Relaxed crystal structures

MnSe2 (Pa-3), relaxed in HSE06:
{"group": "Pa-3", "cell": {"a": 6.456}, "sites": [["Mn", "4a", 0, 0, 0], ["Se", "8c", 0.3942, 0.3942, 0.3942]]}
